Relaxed surfaces of ZnW3C2N2 (P63/mmc)

Miller indices refer to the conventional cell with roughly a = 2.9 Å, c = 22.2 Å. A slab's termination, or an adsorbate's site, needn't be the most stable one. Unless it was free, the lattice is the bulk crystal's, which may come from another functional.

A (0001) slab (8 C, 8 N, 12 W and 4 Zn atoms), relaxed in RPBE:
32
Lattice="2.9394 0 0 0 5.0912 0 0 0 37.0884" pbc="T T F"
Zn 0 4.989 7.577
N 1.47 0.793 8.826
N 0 3.434 8.892
W 0 1.715 10.067
W 1.47 4.231 10.139
C 1.47 0.862 11.527
C 0 3.383 11.553
W 0 1.696 12.949
W 1.47 4.244 12.96
C 1.47 0.85 14.386
C 0 3.393 14.388
W 0 1.697 15.791
W 1.47 4.243 15.793
N 1.47 0.849 17.104
N 0 3.394 17.105
Zn 0 0 18.545
Zn 1.47 2.546 18.544
N 0 1.697 19.984
N 1.47 4.243 19.983
W 1.47 0.849 21.298
W 0 3.393 21.295
C 0 1.696 22.703
C 1.47 4.244 22.7
W 1.47 0.849 24.14
W 0 3.392 24.128
C 1.47 4.254 25.535
C 0 1.684 25.561
W 0 3.406 26.95
W 1.47 0.831 27.022
N 1.47 4.203 28.196
N 0 1.753 28.262
Zn 1.47 2.648 29.511

A (0001) slab with O added as an adsorbate (32 C, 32 N, 1 O, 48 W and 16 Zn atoms), relaxed in RPBE with the first 68 atoms held:
129
Lattice="5.8788 5.0912 0 -5.8788 5.0912 0 0 0 37.0884" pbc="T T F"
Zn -2.939 4.989 6.327
Zn 0 4.989 6.327
Zn 2.939 4.989 6.327
Zn 0 10.08 6.327
N -2.939 3.434 7.642
N 0 3.434 7.642
N 2.939 3.434 7.642
N -4.409 5.884 7.576
N -1.47 5.884 7.576
N 1.47 5.884 7.576
N 4.409 5.884 7.576
N 0 8.525 7.642
W 0 1.715 8.817
W -2.939 6.806 8.817
W 0 6.806 8.817
W 2.939 6.806 8.817
W -4.409 4.231 8.889
W -1.47 4.231 8.889
W 1.47 4.231 8.889
W 4.409 4.231 8.889
C -2.939 3.383 10.303
C 0 3.383 10.303
C 2.939 3.383 10.303
C -4.409 5.953 10.277
C -1.47 5.953 10.277
C 1.47 5.953 10.277
C 4.409 5.953 10.277
C 0 8.474 10.303
W 0 1.696 11.699
W -4.409 4.244 11.71
W -1.47 4.244 11.71
W 1.47 4.244 11.71
W 4.409 4.244 11.71
W -2.939 6.787 11.699
W 0 6.787 11.699
W 2.939 6.787 11.699
C -2.939 3.393 13.138
C 0 3.393 13.138
C 2.939 3.393 13.138
C -4.409 5.941 13.136
C -1.47 5.941 13.136
C 1.47 5.941 13.136
C 4.409 5.941 13.136
C 0 8.484 13.138
W 0 1.697 14.541
W -4.409 4.243 14.543
W -1.47 4.243 14.543
W 1.47 4.243 14.543
W 4.409 4.243 14.543
W -2.939 6.788 14.541
W 0 6.788 14.541
W 2.939 6.788 14.541
N -2.939 3.394 15.855
N 0 3.394 15.855
N 2.939 3.394 15.855
N -4.409 5.94 15.854
N -1.47 5.94 15.854
N 1.47 5.94 15.854
N 4.409 5.94 15.854
N 0 8.485 15.855
Zn 0 0 17.295
Zn -1.47 2.546 17.294
Zn 1.47 2.546 17.294
Zn -2.939 5.091 17.295
Zn 0 5.091 17.295
Zn 2.939 5.091 17.295
Zn -1.47 7.637 17.294
Zn 1.47 7.637 17.294
N -0.004 1.697 18.734
N -4.413 4.244 18.734
N -1.474 4.244 18.733
N 1.466 4.244 18.735
N 4.404 4.243 18.734
N -2.944 6.789 18.735
N -0.004 6.788 18.735
N 2.935 6.788 18.735
W -2.944 3.394 20.046
W -0.004 3.394 20.045
W 2.935 3.394 20.047
W -4.414 5.94 20.048
W -1.474 5.941 20.046
W 1.465 5.94 20.049
W 4.404 5.94 20.048
W -0.005 8.486 20.046
C -0.005 1.696 21.449
C -4.414 4.244 21.448
C -1.475 4.244 21.446
C 4.404 4.243 21.449
C 1.466 4.245 21.45
C -2.944 6.789 21.451
C -0.003 6.788 21.451
C 2.934 6.787 21.452
W -2.946 3.393 22.882
W -0.005 3.394 22.878
W 2.934 3.394 22.886
W -4.413 5.941 22.892
W -1.474 5.942 22.885
W 1.465 5.941 22.896
W 4.403 5.94 22.889
W -0.003 8.486 22.882
C -0.008 1.685 24.29
C -1.48 4.246 24.267
C 4.402 4.248 24.284
C -4.41 4.256 24.283
C 1.46 4.251 24.296
C -2.949 6.783 24.301
C 0 6.781 24.3
C 2.938 6.783 24.312
W -2.928 3.411 25.716
W -0.017 3.39 25.71
W 2.926 3.402 25.722
W -1.477 5.919 25.749
W -0.005 8.499 25.697
W -4.417 5.935 25.796
W 1.467 5.934 25.773
W 4.411 5.925 25.759
N -0.003 1.72 26.94
N -1.451 4.234 26.905
N -4.412 4.217 26.958
N 1.48 4.236 26.984
N 4.413 4.199 26.966
N -2.929 6.821 26.982
N -0.005 6.834 27.013
N 2.947 6.844 27.063
Zn -1.6 7.688 28.223
Zn 1.358 7.793 28.253
Zn -1.629 2.154 28.497
Zn 0.612 3.619 28.574
O -0.536 2.883 29.787

A (0001) slab (32 C, 32 N, 48 W and 16 Zn atoms), relaxed in RPBE with the first 68 atoms held:
128
Lattice="5.8788 5.0912 0 -5.8788 5.0912 0 0 0 37.0884" pbc="T T F"
Zn -2.939 4.989 6.327
Zn 0 4.989 6.327
Zn 2.939 4.989 6.327
Zn 0 10.08 6.327
N -2.939 3.434 7.642
N 0 3.434 7.642
N 2.939 3.434 7.642
N -4.409 5.884 7.576
N -1.47 5.884 7.576
N 1.47 5.884 7.576
N 4.409 5.884 7.576
N 0 8.525 7.642
W 0 1.715 8.817
W -2.939 6.806 8.817
W 0 6.806 8.817
W 2.939 6.806 8.817
W -4.409 4.231 8.889
W -1.47 4.231 8.889
W 1.47 4.231 8.889
W 4.409 4.231 8.889
C -2.939 3.383 10.303
C 0 3.383 10.303
C 2.939 3.383 10.303
C -4.409 5.953 10.277
C -1.47 5.953 10.277
C 1.47 5.953 10.277
C 4.409 5.953 10.277
C 0 8.474 10.303
W 0 1.696 11.699
W -4.409 4.244 11.71
W -1.47 4.244 11.71
W 1.47 4.244 11.71
W 4.409 4.244 11.71
W -2.939 6.787 11.699
W 0 6.787 11.699
W 2.939 6.787 11.699
C -2.939 3.393 13.138
C 0 3.393 13.138
C 2.939 3.393 13.138
C -4.409 5.941 13.136
C -1.47 5.941 13.136
C 1.47 5.941 13.136
C 4.409 5.941 13.136
C 0 8.484 13.138
W 0 1.697 14.541
W -4.409 4.243 14.543
W -1.47 4.243 14.543
W 1.47 4.243 14.543
W 4.409 4.243 14.543
W -2.939 6.788 14.541
W 0 6.788 14.541
W 2.939 6.788 14.541
N -2.939 3.394 15.855
N 0 3.394 15.855
N 2.939 3.394 15.855
N -4.409 5.94 15.854
N -1.47 5.94 15.854
N 1.47 5.94 15.854
N 4.409 5.94 15.854
N 0 8.485 15.855
Zn 0 0 17.295
Zn -1.47 2.546 17.294
Zn 1.47 2.546 17.294
Zn -2.939 5.091 17.295
Zn 0 5.091 17.295
Zn 2.939 5.091 17.295
Zn -1.47 7.637 17.294
Zn 1.47 7.637 17.294
N 0.001 1.697 18.734
N -4.409 4.244 18.733
N -1.469 4.244 18.733
N 1.47 4.244 18.733
N 4.41 4.244 18.733
N -2.939 6.789 18.734
N 0.001 6.788 18.734
N 2.94 6.789 18.734
W -2.939 3.394 20.044
W 0.001 3.394 20.044
W 2.94 3.394 20.044
W -4.408 5.941 20.047
W -1.469 5.941 20.047
W 1.47 5.941 20.047
W 4.41 5.941 20.047
W 0 8.485 20.044
C -4.409 4.244 21.449
C -1.469 4.244 21.45
C 1.47 4.244 21.45
C 4.41 4.244 21.449
C 0.001 1.697 21.452
C -2.939 6.788 21.453
C 0.001 6.787 21.453
C 2.94 6.788 21.453
W -2.939 3.393 22.877
W 0.001 3.393 22.877
W 2.94 3.393 22.877
W -4.408 5.942 22.889
W -1.469 5.942 22.889
W 1.47 5.941 22.889
W 4.41 5.942 22.889
W 0.001 8.484 22.877
C 0.001 1.684 24.309
C -4.409 4.255 24.284
C -1.469 4.256 24.285
C 1.471 4.256 24.284
C 4.41 4.255 24.284
C -2.939 6.776 24.311
C 0.001 6.776 24.311
C 2.94 6.776 24.31
W -2.939 3.407 25.7
W 0.001 3.408 25.699
W 2.94 3.407 25.7
W 0.001 8.498 25.699
W -4.408 5.922 25.77
W -1.469 5.924 25.772
W 1.471 5.923 25.771
W 4.409 5.922 25.77
N -4.409 4.205 26.946
N -1.469 4.202 26.945
N 1.47 4.203 26.944
N 4.41 4.206 26.947
N 0 1.754 27.007
N -2.941 6.845 27.012
N 0.001 6.847 27.013
N 2.943 6.845 27.011
Zn -1.459 2.647 28.269
Zn 1.462 2.646 28.265
Zn -1.471 7.744 28.258
Zn 1.48 7.741 28.258
